Relaxed structures: Re3Ta on amorphous HfSiO4

The learned potential PET-MAD made the oxide and the electrode by melting and quenching. DFT then relaxed the atoms toward forces of 0.1 eV/Å.

A periodic stack of oxide and electrode (Hf19O76Re59Si19Ta19), relaxed in r2SCAN:
192
Lattice="10.5 0 0 0 10.5 0 0 0 26.7169" pbc="T T T"
O 4.753 3.506 0.053
Si 3.161 3.89 0.141
Si 5.85 6.458 0.102
Si 6.369 3.53 0.241
O 6.755 5.098 0.166
O 2.673 5.456 0.167
O 2.854 8.146 0.161
Si 2.443 9.723 0.17
O 6.716 7.725 0.535
O 6.246 0.062 0.826
O 10.158 5.675 0.792
Si 9.933 10.025 0.792
O 3.542 0.097 0.987
Si 3.104 6.777 1.041
O 1.075 9.961 1.1
O 4.685 6.45 1.244
O 9.105 8.787 1.386
O 7.07 2.889 1.547
O 2.779 3.282 1.61
Si 4.912 0.16 1.844
O 9.615 0.773 1.786
Hf 7.234 8.843 2.043
O 10.4 2.954 2.331
O 2.312 6.908 2.413
Hf 10.301 4.901 2.621
O 5.131 9.227 2.645
Hf 8.467 2.243 2.763
O 4.837 1.317 2.947
Hf 0.763 0.951 3.134
O 7.63 0.075 3.211
Si 2.731 3.481 3.206
O 1.66 4.637 3.548
O 8.655 4.145 3.718
O 2.367 2.005 3.837
O 7 7.832 3.821
O 10.384 6.352 4.042
O 4.05 3.781 4.109
O 0.87 9.939 4.204
Hf 2.239 6.605 4.432
O 4.4 6.575 4.354
O 7.371 2.088 4.52
O 9.948 1.59 4.56
Hf 4.866 8.536 4.576
Si 7.211 0.461 4.723
O 2.922 8.535 4.674
Hf 4.373 1.787 4.921
O 5.697 0.053 5.112
O 6.87 5.614 5.327
Si 7.241 7.199 5.323
Hf 7.878 3.823 5.637
Si 10.058 6.589 5.63
O 8.271 0.015 5.847
O 5.77 3.241 5.773
Hf 4.748 5.097 5.765
O 8.726 7.489 5.841
O 3.238 0.397 5.935
O 0.889 7.489 5.901
Hf 1.712 9.462 6.045
Si 9.506 1.072 6.084
O 2.801 5.559 6.105
O 6.061 7.944 6.151
O 9.774 5.132 6.328
O 0.175 0.207 6.834
O 8.9 2.433 6.779
Ta 4.118 0.081 7.798
Re 5.136 2.96 7.759
Re 3.075 5.278 8.249
Re 10.239 4.873 8.437
Re 5.346 7.764 8.414
Re 2.786 2.75 8.629
Re 2.709 8.507 8.596
Re 5.784 5.282 8.722
Ta 8.002 3.232 8.898
Ta 0.44 10.054 8.89
Re 7.201 9.294 9.135
Re 5.944 1.321 9.346
Ta 8.235 6.409 9.256
Re 0.678 6.907 9.488
Re 2.719 0.631 10.007
Re 8.891 0.935 10.018
Re 0.387 2.382 9.972
Re 1.731 4.57 10.324
Ta 3.791 6.495 10.515
Re 9.452 8.544 10.489
Re 4.536 9.319 10.474
Ta 4.41 3.444 10.557
Re 9.492 4.524 11.054
Re 1.852 8.58 11.11
Re 6.758 5.099 11.17
Re 7.219 2.613 11.35
Ta 6.561 7.66 11.307
Re 6.908 10.336 11.357
Ta 0.347 0.093 11.882
Re 4.801 1.24 11.987
Re 2.057 2.379 12.028
Re 1.038 6.288 12.196
Re 8.933 6.66 12.365
Re 9.604 2.305 12.498
Re 3.203 4.777 12.673
Re 2.993 10.22 12.775
Re 3.396 7.632 13.029
Re 8.52 9.398 13.075
Re 5.504 5.994 13.292
Re 5.432 3.384 13.462
Re 7.998 4.271 13.47
Ta 5.495 9.297 13.451
Re 7.169 1.256 13.554
Re 0.451 3.963 13.85
Ta 0.656 8.522 13.893
Re 1.607 0.996 14.35
Re 7.453 7.39 14.316
Re 9.491 0.717 14.691
Re 2.769 3.206 14.678
Re 4.545 1.216 14.811
Re 9.864 6.137 14.766
Ta 2.326 6.077 14.882
Re 3.11 9.221 15.423
Re 6.95 2.593 15.671
Ta 5.079 7.357 15.671
Ta 6.862 10.074 15.74
Re 9.133 8.666 15.849
Re 9.264 3.659 15.855
Re 6.99 5.239 15.88
Re 0.719 10.1 16.4
Ta 4.438 3.997 16.469
Re 0.733 2.263 16.651
Re 0.93 7.526 16.682
Re 1.253 4.662 16.927
Re 3.112 1.111 17.017
Re 8.748 0.953 17.087
Re 5.633 1.193 17.384
Ta 9.144 5.918 17.384
Re 3.35 6.628 17.457
Re 7.188 7.766 17.593
Re 4.871 9.294 17.577
Re 5.623 5.698 17.929
Re 2.395 9.108 18.082
Re 9.744 8.895 18.298
Ta 2.731 3.24 18.569
Ta 0.675 0.776 18.831
Ta 1.228 6.372 18.907
Ta 7.462 10.079 18.889
O 8.834 5.105 19.394
Si 7.686 6.461 19.591
O 1.974 1.892 20.142
O 6.378 5.555 20.21
O 9.872 1.781 20.255
Hf 9.996 3.951 20.617
O 8.559 7.345 20.673
O 3.553 3.699 20.898
O 7.561 0.571 21.068
O 5.858 2.518 21.491
Si 2.471 2.63 21.509
Si 9.067 1.181 21.551
Hf 5.383 4.464 21.604
O 0.648 7.22 21.79
Si 9.548 6.898 21.877
O 9.457 5.276 22.019
Si 6.287 1.094 22.072
O 1.177 3.49 22.115
O 5.129 0 22.249
O 8.884 2.69 22.223
O 9.709 0.116 22.536
O 2.932 1.694 22.758
O 4.345 5.734 22.841
O 1.726 9.533 23.044
O 8.967 7.824 23.075
O 6.692 4.451 23.173
O 6.366 7.417 23.294
Hf 1.708 7.496 23.476
Hf 3.552 10.381 23.514
O 7.035 1.372 23.552
O 3.745 8.088 23.705
Si 4.913 6.909 23.798
Hf 7.972 3.314 23.937
Si 7.712 7.836 24.108
Hf 0.991 3.542 24.2
O 1.193 5.672 24.317
Hf 0.221 10.313 24.266
O 0.233 1.766 24.392
O 7.415 9.293 24.739
O 9.61 4.253 24.814
O 0.432 8.034 24.915
O 4.816 0.254 25.013
O 8.235 6.77 25.213
Hf 6.627 0.432 25.442
O 5.11 6.531 25.371
O 2.157 10.29 25.402
O 2.363 3.271 25.612
Hf 10.074 6.184 25.605
O 7.024 2.622 25.729
O 9.59 10.355 25.988

A periodic stack of oxide and electrode (Hf19O76Re59Si19Ta19), relaxed in r2SCAN:
192
Lattice="10.5 0 0 0 10.5 0 0 0 26.5485" pbc="T T T"
Si 2.524 6.79 0.046
O 6.528 6.117 0.217
O 9.582 7.848 0.196
O 9.907 0.021 0.31
O 6.907 0.726 0.276
O 4.763 9.962 0.337
Hf 6.362 2.71 0.427
O 7.032 8.682 0.674
O 2.425 8.139 1.004
Si 6.2 10.023 1.107
Hf 2.983 0.006 1.191
O 4.894 4.156 1.166
O 9.71 5.636 1.273
Si 6.459 7.287 1.323
O 2.624 5.783 1.53
O 1.173 3.499 1.657
O 4.937 7.413 1.695
O 3.458 1.819 1.771
Si 10.07 0.176 1.897
Hf 9.799 3.538 1.883
O 9.566 1.636 2.311
O 1.172 10.479 2.304
O 6.976 2.819 2.396
Hf 2.977 3.735 2.358
Hf 9.267 7.463 2.414
O 7.409 6.966 2.586
O 9.357 9.416 2.619
O 6.151 10.143 2.704
Hf 3.262 7.26 2.779
O 3.463 9.431 2.973
O 9.777 4.352 3.683
O 3.891 5.431 3.747
Si 6.542 2.899 3.958
O 2.303 3.324 4.203
O 9.834 7.182 4.242
O 1.826 7.83 4.18
O 6.279 4.565 4.264
O 5.079 7.514 4.297
Hf 5.072 9.577 4.261
Hf 1.729 10.035 4.306
O 5.29 1.98 4.391
Si 5.221 5.848 4.58
O 0.798 1.215 4.755
O 3.441 0.069 5.16
O 7.688 2.65 5.163
Si 10.115 4.795 5.183
Si 1.457 2.547 5.321
Si 0.557 7.542 5.301
O 0.932 5.779 5.488
O 0.468 9.217 5.641
O 0.211 3.454 5.981
O 8.789 5.336 5.99
O 5.778 10.236 6.019
O 5.633 5.87 6.156
Hf 4.502 1.468 6.343
Hf 7.001 4.179 6.533
O 2.468 2.139 6.57
O 5.085 3.372 6.755
Re 8.494 1.608 6.883
Ta 1.635 6.198 7.5
Ta 8.689 6.873 7.529
Re 0.281 8.319 7.663
Ta 5.594 9.329 7.809
Re 8.387 9.776 7.994
Ta 5.496 6.54 8.088
Re 3.242 8.22 8.308
Ta 9.959 3.329 8.411
Ta 2.15 1.934 8.593
Ta 4.931 3.561 8.787
Re 7.346 1.969 8.898
Re 9.949 0.769 9.238
Re 7.397 4.814 9.193
Re 4.479 0.83 9.256
Re 1.808 4.466 9.418
Re 9.822 5.985 9.639
Re 1.831 9.965 9.822
Re 3.834 5.896 9.85
Re 7.196 7.539 9.855
Re 6.816 10.105 10.001
Re 1.603 7.239 10.143
Ta 9.69 8.678 10.141
Re 4.368 8.775 10.54
Re 0.765 2.203 10.969
Re 8.713 3.478 10.971
Re 3.27 3.125 11.114
Re 5.676 2.144 11.215
Re 5.741 4.944 11.249
Re 8.429 1.018 11.397
Re 0.539 4.635 11.613
Re 3.28 0.593 11.759
Re 8.188 5.929 11.774
Re 1.964 8.723 12.145
Re 0.179 0.005 12.172
Re 6.022 7.565 12.295
Re 8.247 8.908 12.402
Re 6.011 10.485 12.408
Ta 3.447 6.332 12.53
Ta 0.08 7.002 12.665
Ta 7.144 2.962 13.228
Re 10.059 2.474 13.326
Re 4.346 3.804 13.335
Re 2.054 2.263 13.457
Re 4.213 8.942 13.499
Re 9.188 4.803 13.934
Re 6.32 5.439 13.913
Re 8.459 0.481 13.991
Re 1.53 4.898 14.062
Re 8.042 7.298 14.335
Re 2.08 10.33 14.283
Ta 4.697 1.262 14.352
Re 10.274 9.082 14.357
Re 2.193 7.549 14.764
Re 6.565 9.335 14.775
Re 4.016 5.725 15.283
Re 10.304 6.574 15.5
Re 8.465 2.794 15.553
Re 3.115 3.425 15.668
Re 5.935 3.448 15.819
Re 0.429 3.468 15.941
Re 10.176 0.692 16.039
Re 5.945 7.135 16.108
Re 3.897 9.409 16.075
Re 7.242 0.823 16.439
Re 2.18 1.089 16.397
Ta 8.013 5.31 16.467
Re 8.559 8.506 16.721
Ta 1.125 8.887 16.795
Re 1.817 5.612 16.887
Re 4.773 1.437 17.006
Re 5.918 9.54 17.515
Ta 3.61 7.419 17.702
Re 2.114 3.255 17.977
Ta 4.461 4.401 17.975
Ta 10.016 6.687 17.969
Ta 8.975 0.033 18.153
Ta 6.863 7.195 18.358
Si 4.026 1.614 19.265
O 2.464 1.977 19.787
O 4.841 3.068 19.752
O 3.758 7.917 19.884
Si 3.913 6.194 20.042
O 4.628 0.616 20.563
O 2.638 5.708 20.943
O 5.284 6.18 20.984
O 7.466 2.325 21.061
O 10.332 1.485 21.397
Hf 4.193 9.221 21.473
Hf 5.573 2.287 21.555
Hf 1.737 1.661 21.726
O 2.372 10.15 21.91
O 6.08 8.782 22.051
O 8.394 10.054 22.122
O 1.655 3.575 22.172
Si 1.813 5.149 22.218
O 7.356 5.327 22.339
Hf 8.631 1.512 22.393
Si 5.794 5.584 22.4
O 0.351 5.817 22.384
O 5.18 4.084 22.565
O 3.128 7.905 22.685
O 3.817 2.026 22.802
Si 7.534 8.875 22.793
O 8.465 7.574 23.015
O 6.432 1.317 23.209
Hf 9.068 5.672 23.226
O 2.801 5.42 23.555
O 5.157 6.493 23.63
O 9.011 3.347 23.713
O 1.364 1.129 23.767
O 4.212 9.949 23.84
Si 3.564 6.854 23.874
Hf 2.156 9.591 23.892
Hf 4.148 3.285 24.252
O 0.274 9.092 24.364
O 7.28 9.325 24.418
O 8.834 1.008 24.591
Hf 5.738 0.227 24.693
Si 9.16 2.527 25.123
O 2.852 7.775 25.065
Si 1.528 1.804 25.24
O 9.204 5.728 25.165
O 2.537 3.04 25.309
O 5.769 4.189 25.378
Hf 9.218 9.488 25.389
O 5.022 1.906 25.545
O 0.146 2.48 25.778
O 2.111 0.423 25.949
O 3.865 5.921 25.943
O 1.113 6.205 26.024
O 8.29 3.095 26.419
Si 10.054 6.325 26.365
Si 5.207 5.219 26.497

A periodic stack of oxide and electrode (Hf19O76Re59Si19Ta19), relaxed in r2SCAN:
192
Lattice="10.5 0 0 0 10.5 0 0 0 27.3308" pbc="T T T"
Hf 1.739 9.012 0.127
O 3.786 9.803 0.2
O 1.849 2.984 0.306
Si 8.836 8.722 0.335
O 5.543 7.685 0.451
Hf 7.472 4.081 0.644
O 8.501 10.313 0.604
Hf 0.139 4.286 1.047
O 1.325 0.144 1.074
O 4.284 1.632 1.099
O 2.704 7.615 1.311
O 7.127 2.075 1.603
O 8.555 7.791 1.619
Si 7.601 0.493 1.751
Hf 2.171 1.708 1.813
Hf 4.804 8.82 1.868
O 8.785 4.945 1.964
O 5.683 4.392 2.056
O 6.229 10.216 2.119
O 0.659 6.038 2.342
O 0.442 2.715 2.416
Si 1.995 6.969 2.64
Hf 5.305 2.468 2.751
O 3.452 9.748 3.026
O 8.604 0.427 3.082
O 3.342 2.854 3.143
Hf 9.096 6.584 3.108
O 3.183 6.188 3.444
O 5.494 7.627 3.353
O 1.301 8.316 3.369
Hf 5.189 5.64 3.722
O 1.664 0.737 3.855
O 7.31 6.193 4.037
Si 2.16 9.614 3.975
Hf 10.256 1.919 4.179
O 8.707 8.388 4.196
O 4.984 1.389 4.44
O 8.565 2.916 4.404
O 5.998 3.798 4.436
Si 8.69 9.984 4.45
O 9.953 5.819 4.969
Hf 3.055 2.254 5.121
Hf 6.708 7.94 5.105
O 9.897 0.212 5.183
O 7.281 10.022 5.242
O 1.004 2.93 5.301
Si 7.319 3.399 5.282
O 5.048 9.1 5.529
O 2.378 9.238 5.514
O 3.245 4.111 5.651
O 5.215 6.486 5.839
Hf 5.606 0.411 6.203
O 7.803 4.616 6.241
Hf 1.468 4.816 6.231
Si 8.926 5.796 6.232
O 6.867 2.196 6.299
Hf 3.607 8.014 6.498
O 8.105 7.172 6.603
O 3.831 1.28 6.711
O 2.326 6.478 6.911
O 10.044 5.403 7.384
Re 5.669 5.871 7.894
Ta 6.762 2.446 8.307
Re 2.252 3.325 8.576
Ta 7.666 7.657 8.69
Re 4.19 1.485 8.796
Re 10.33 3.892 8.793
Re 5.189 8.715 8.811
Re 0.521 8.461 9.046
Re 7.213 10.385 9.015
Ta 2.66 6.378 9.088
Re 2.82 9.449 9.053
Re 4.556 4.044 9.377
Re 9.791 6.264 9.444
Re 7.399 4.706 9.543
Re 9.78 0.061 9.66
Re 1.738 1.253 9.956
Re 8.871 2.393 10.024
Re 5.351 6.521 10.241
Re 6.252 1.747 10.754
Ta 1.621 4.023 10.922
Re 3.987 0.085 11.111
Re 1.062 6.825 11.221
Re 3.561 8.019 11.234
Ta 6.296 9.098 11.224
Re 1.269 9.491 11.273
Re 9.317 8.426 11.372
Re 9.634 4.496 11.508
Ta 7.785 6.432 11.54
Re 3.895 2.602 11.614
Re 8.371 0.268 11.731
Re 5.956 4.386 11.687
Re 3.51 5.436 12.05
Ta 0.087 1.572 12.296
Re 7.777 2.815 12.721
Re 2.486 0.453 13.187
Ta 5.887 0.937 13.221
Ta 5.456 6.752 13.272
Re 1.101 5.358 13.405
Re 2.257 7.88 13.48
Re 7.616 8.91 13.55
Re 4.53 9.229 13.628
Re 10.478 9.465 13.573
Re 2.299 2.949 13.7
Re 9.495 6.788 13.65
Re 4.948 3.511 13.835
Re 9.978 3.575 13.968
Re 7.613 5.088 14.042
Re 8.512 0.977 14.41
Re 3.298 5.481 14.703
Re 4.112 0.925 15.396
Ta 0.635 1.248 15.37
Re 2.283 9.51 15.559
Ta 6.714 2.64 15.745
Re 4.264 7.744 15.739
Re 9.171 9.093 15.675
Re 5.628 5.315 15.803
Ta 0.895 7.025 15.767
Re 7.079 7.486 15.842
Re 6.42 10.13 15.781
Re 1.286 4.101 15.997
Re 3.762 3.234 16.232
Re 9.225 3.329 16.259
Re 8.537 0.715 17.206
Re 7.952 5.263 17.151
Re 3.195 5.792 17.325
Re 9.392 7.539 17.611
Re 4.588 9.512 17.607
Ta 2.541 0.674 17.701
Re 0.233 9.73 17.656
Re 0.326 2.05 17.854
Ta 5.441 1.526 17.978
Ta 0.141 5.231 18.016
Re 5.43 7.109 17.958
Ta 2.245 8.058 18.005
Re 7.282 9.1 18.036
Ta 5.561 4.315 18.248
Ta 2.613 3.45 18.527
Ta 8.161 2.993 18.596
O 0.295 4.909 20.299
O 7.318 9.406 20.442
O 2.736 3.643 20.58
O 8.409 6.489 20.702
O 8.454 3.76 20.772
Hf 4.491 2.479 20.965
Si 9.283 5.186 20.974
O 5.328 0.689 21.162
Si 1.53 4.436 21.35
Si 6.836 0.128 21.428
O 7.805 1.44 21.534
O 5.998 3.464 21.669
Si 7.516 2.982 21.929
Hf 7.559 7.872 21.867
O 2.122 5.778 21.969
O 1.05 3.346 22.426
O 9.748 5.235 22.507
O 5.921 7.059 22.576
O 2.122 8.277 22.778
O 7.092 9.768 22.837
O 3.59 2.95 23.224
Si 2.152 6.749 23.262
O 8.92 7.582 23.284
O 1.802 1.041 23.386
O 7.952 3.422 23.41
Si 1.978 2.622 23.55
Si 9.694 6.241 23.775
Si 5.258 6.491 23.941
Hf 2.603 9.815 23.892
O 5.987 1.545 24.031
O 3.628 6.436 23.954
O 5.935 4.966 24.147
O 4.517 9.631 24.134
O 0.78 6.453 24.15
Si 7.464 4.375 24.647
Hf 6.208 10.28 24.678
O 8.667 5.462 24.817
Hf 4.853 2.995 24.902
O 1.553 3.239 24.978
O 5.852 7.341 25.185
O 1.916 9.252 25.537
O 3.868 1.496 25.834
O 6.831 3.466 25.857
O 3.706 4.216 26.039
Si 2.139 3.968 26.329
O 7.78 8.327 26.455
O 6.011 0.319 26.62
Si 6.568 7.229 26.666
O 1.179 5.159 26.862
O 7.119 5.775 27.028
Si 4.506 0.681 27.086
O 10.353 8.494 27.236
O 9.227 3.508 27.301
